Relaxed structures from a DFT study of CH3C(CH2)CH3 adsorbed on Cu(111)

They can include metastable forms and reference structures, such as a clean host or a free molecule. Learned potentials proposed many of the starting structures, and made any amorphous part.

A slab (C4Cu64H8), relaxed in rev-vdW-DF2 with the first 32 atoms held:
76
Lattice="10.2041 0 0 -5.102 8.837 0 0 0 25" pbc="T T F"
Cu 1.276 0.736 6
Cu 3.826 0.736 6
Cu 6.378 0.736 6
Cu 8.929 0.736 6
Cu 0 2.946 6
Cu 2.551 2.946 6
Cu 5.102 2.946 6
Cu 7.653 2.946 6
Cu -1.276 5.155 6
Cu 1.275 5.155 6
Cu 3.826 5.155 6
Cu 6.378 5.155 6
Cu -2.551 7.364 6
Cu 0 7.364 6
Cu 2.551 7.364 6
Cu 5.102 7.364 6
Cu 0 0 8.083
Cu 2.551 0 8.083
Cu 5.102 0 8.083
Cu 7.653 0 8.083
Cu -1.276 2.209 8.083
Cu 1.275 2.209 8.083
Cu 3.826 2.209 8.083
Cu 6.378 2.209 8.083
Cu -2.551 4.418 8.083
Cu 0 4.418 8.083
Cu 2.551 4.418 8.083
Cu 5.102 4.418 8.083
Cu -3.827 6.628 8.083
Cu -1.276 6.628 8.083
Cu 1.276 6.628 8.083
Cu 3.826 6.628 8.083
Cu -0.034 1.492 10.148
Cu 2.517 1.492 10.15
Cu 5.07 1.49 10.143
Cu 7.618 1.491 10.141
Cu -1.308 3.7 10.14
Cu 1.242 3.702 10.147
Cu 3.792 3.7 10.143
Cu -0.033 5.913 10.14
Cu 2.517 5.913 10.141
Cu -3.86 8.122 10.143
Cu -1.307 8.12 10.142
Cu 1.242 8.121 10.144
Cu 3.791 8.119 10.142
Cu 6.342 3.72 10.176
Cu -2.602 5.904 10.176
Cu 5.082 5.903 10.173
Cu 1.234 0.764 12.213
Cu 3.787 0.76 12.213
Cu 6.337 0.758 12.205
Cu 8.887 0.76 12.21
Cu -0.038 2.968 12.209
Cu 2.506 2.968 12.213
Cu 5.051 2.956 12.189
Cu 7.624 2.958 12.184
Cu -1.301 5.175 12.183
Cu 1.234 5.179 12.211
Cu 3.766 5.172 12.184
Cu -2.586 7.404 12.188
Cu -0.038 7.389 12.203
Cu 2.508 7.389 12.205
Cu 5.057 7.407 12.187
Cu 6.331 5.182 12.365
H 4.863 4.838 14.734
H 5.635 6.534 14.729
C 5.767 5.45 14.783
H 7.954 3.025 14.897
H -1.168 5.394 14.896
H 6.199 2.879 15.207
C 6.95 4.914 15.178
H -2.212 6.816 15.181
C -2.05 5.763 15.45
C 7.103 3.45 15.459
H 7.332 3.298 16.528
H -1.79 5.707 16.521

A slab (C4Cu64H8), relaxed in rev-vdW-DF2 with the first 32 atoms held:
76
Lattice="10.2041 0 0 -5.102 8.837 0 0 0 25" pbc="T T F"
Cu 1.276 0.736 6
Cu 3.826 0.736 6
Cu 6.378 0.736 6
Cu 8.929 0.736 6
Cu 0 2.946 6
Cu 2.551 2.946 6
Cu 5.102 2.946 6
Cu 7.653 2.946 6
Cu -1.276 5.155 6
Cu 1.275 5.155 6
Cu 3.826 5.155 6
Cu 6.378 5.155 6
Cu -2.551 7.364 6
Cu 0 7.364 6
Cu 2.551 7.364 6
Cu 5.102 7.364 6
Cu 0 0 8.083
Cu 2.551 0 8.083
Cu 5.102 0 8.083
Cu 7.653 0 8.083
Cu -1.276 2.209 8.083
Cu 1.275 2.209 8.083
Cu 3.826 2.209 8.083
Cu 6.378 2.209 8.083
Cu -2.551 4.418 8.083
Cu 0 4.418 8.083
Cu 2.551 4.418 8.083
Cu 5.102 4.418 8.083
Cu -3.827 6.628 8.083
Cu -1.276 6.628 8.083
Cu 1.276 6.628 8.083
Cu 3.826 6.628 8.083
Cu -0.035 1.491 10.143
Cu 2.516 1.492 10.146
Cu 5.068 1.492 10.149
Cu 7.622 1.491 10.143
Cu 1.243 3.701 10.142
Cu 3.792 3.703 10.147
Cu 6.344 3.702 10.144
Cu 2.518 5.913 10.14
Cu 5.068 5.914 10.141
Cu -3.863 8.12 10.142
Cu -1.31 8.121 10.142
Cu 1.245 8.121 10.141
Cu 3.792 8.12 10.146
Cu -1.311 3.718 10.172
Cu -2.571 5.903 10.173
Cu -0.051 5.902 10.175
Cu 1.233 0.761 12.212
Cu 3.784 0.766 12.207
Cu 6.337 0.76 12.21
Cu 8.888 0.758 12.21
Cu -0.03 2.957 12.19
Cu 2.513 2.968 12.207
Cu 5.057 2.969 12.211
Cu 7.603 2.955 12.186
Cu 1.249 5.177 12.184
Cu 3.785 5.181 12.209
Cu 6.318 5.178 12.187
Cu -2.599 7.405 12.188
Cu -0.036 7.402 12.182
Cu 2.511 7.389 12.207
Cu 5.059 7.39 12.208
Cu -1.322 5.176 12.361
H -1.812 3.759 14.746
H -2.832 5.317 14.741
C -1.846 4.85 14.797
H 1.373 5.399 14.894
H -0.052 7.58 14.886
H 0.559 3.84 15.214
C -0.759 5.563 15.186
H -1.809 7.461 15.19
C 0.561 4.91 15.462
C -0.83 7.036 15.451
H 0.817 5.026 16.53
H -0.632 7.232 16.519

A slab (C4Cu64H8), relaxed in rev-vdW-DF2 with the first 32 atoms held:
76
Lattice="10.2041 0 0 -5.102 8.837 0 0 0 25" pbc="T T F"
Cu 1.276 0.736 6
Cu 3.826 0.736 6
Cu 6.378 0.736 6
Cu 8.929 0.736 6
Cu 0 2.946 6
Cu 2.551 2.946 6
Cu 5.102 2.946 6
Cu 7.653 2.946 6
Cu -1.276 5.155 6
Cu 1.275 5.155 6
Cu 3.826 5.155 6
Cu 6.378 5.155 6
Cu -2.551 7.364 6
Cu 0 7.364 6
Cu 2.551 7.364 6
Cu 5.102 7.364 6
Cu 0 0 8.083
Cu 2.551 0 8.083
Cu 5.102 0 8.083
Cu 7.653 0 8.083
Cu -1.276 2.209 8.083
Cu 1.275 2.209 8.083
Cu 3.826 2.209 8.083
Cu 6.378 2.209 8.083
Cu -2.551 4.418 8.083
Cu 0 4.418 8.083
Cu 2.551 4.418 8.083
Cu 5.102 4.418 8.083
Cu -3.827 6.628 8.083
Cu -1.276 6.628 8.083
Cu 1.276 6.628 8.083
Cu 3.826 6.628 8.083
Cu -0.035 1.492 10.147
Cu 2.518 1.492 10.148
Cu 5.07 1.491 10.144
Cu 7.617 1.491 10.141
Cu -1.309 3.702 10.143
Cu 1.242 3.703 10.147
Cu 3.792 3.701 10.143
Cu -0.034 5.914 10.142
Cu 2.516 5.914 10.14
Cu -3.86 8.122 10.142
Cu -1.307 8.12 10.144
Cu 1.241 8.12 10.146
Cu 3.79 8.12 10.14
Cu 6.342 3.718 10.172
Cu -2.6 5.903 10.173
Cu 5.084 5.902 10.176
Cu 1.233 0.766 12.207
Cu 3.785 0.761 12.213
Cu 6.336 0.759 12.21
Cu 8.886 0.76 12.21
Cu -0.038 2.968 12.209
Cu 2.505 2.969 12.209
Cu 5.049 2.958 12.189
Cu 7.621 2.954 12.185
Cu -1.3 5.179 12.188
Cu 1.233 5.181 12.209
Cu 3.769 5.178 12.185
Cu -2.586 7.404 12.187
Cu -0.04 7.389 12.21
Cu 2.508 7.39 12.206
Cu 5.054 7.404 12.183
Cu 6.34 5.176 12.362
H 6.711 3.729 14.747
H -2.364 5.211 14.741
C 6.823 4.815 14.797
H 3.652 5.59 14.894
H 5.224 7.668 14.899
H 4.354 3.979 15.221
C 5.789 5.604 15.188
H -3.232 7.423 15.183
C 4.427 5.048 15.465
C 5.968 7.068 15.454
H 4.178 5.186 16.531
H 5.796 7.274 16.525

A slab (C4Cu64H8), relaxed in rev-vdW-DF2 with the first 32 atoms held:
76
Lattice="10.2041 0 0 -5.102 8.837 0 0 0 25" pbc="T T F"
Cu 1.276 0.736 6
Cu 3.826 0.736 6
Cu 6.378 0.736 6
Cu 8.929 0.736 6
Cu 0 2.946 6
Cu 2.551 2.946 6
Cu 5.102 2.946 6
Cu 7.653 2.946 6
Cu -1.276 5.155 6
Cu 1.275 5.155 6
Cu 3.826 5.155 6
Cu 6.378 5.155 6
Cu -2.551 7.364 6
Cu 0 7.364 6
Cu 2.551 7.364 6
Cu 5.102 7.364 6
Cu 0 0 8.083
Cu 2.551 0 8.083
Cu 5.102 0 8.083
Cu 7.653 0 8.083
Cu -1.276 2.209 8.083
Cu 1.275 2.209 8.083
Cu 3.826 2.209 8.083
Cu 6.378 2.209 8.083
Cu -2.551 4.418 8.083
Cu 0 4.418 8.083
Cu 2.551 4.418 8.083
Cu 5.102 4.418 8.083
Cu -3.827 6.628 8.083
Cu -1.276 6.628 8.083
Cu 1.276 6.628 8.083
Cu 3.826 6.628 8.083
Cu 5.068 1.494 10.143
Cu 7.618 1.495 10.142
Cu -1.312 3.7 10.142
Cu 1.241 3.701 10.145
Cu 3.795 3.7 10.143
Cu 6.343 3.701 10.146
Cu -2.586 5.909 10.141
Cu -0.035 5.91 10.147
Cu 2.517 5.911 10.149
Cu 5.069 5.908 10.141
Cu -1.309 8.119 10.142
Cu 1.241 8.121 10.146
Cu 3.791 8.12 10.142
Cu -0.02 1.484 10.173
Cu 2.502 1.485 10.172
Cu -3.862 8.139 10.175
Cu 3.801 0.756 12.19
Cu 6.335 0.761 12.212
Cu 8.869 0.757 12.188
Cu -0.05 2.985 12.188
Cu 2.517 2.984 12.185
Cu 5.062 2.97 12.21
Cu 7.609 2.97 12.209
Cu -1.319 5.178 12.209
Cu 1.233 5.182 12.211
Cu 3.786 5.178 12.211
Cu 6.336 5.177 12.207
Cu -2.584 7.376 12.185
Cu -0.039 7.386 12.208
Cu 2.504 7.386 12.207
Cu 5.05 7.376 12.182
Cu 1.233 0.765 12.361
H 0.438 2.047 14.744
C 1.29 1.365 14.803
H 2.286 1.812 14.752
H -2.898 7.069 14.903
H 4.723 7.393 14.898
C 1.124 0.076 15.194
H 9.162 0.189 15.191
H -1.853 8.483 15.226
C -2.814 8.012 15.472
C 4.87 8.334 15.458
H -2.808 7.73 16.54
H 4.777 8.075 16.527
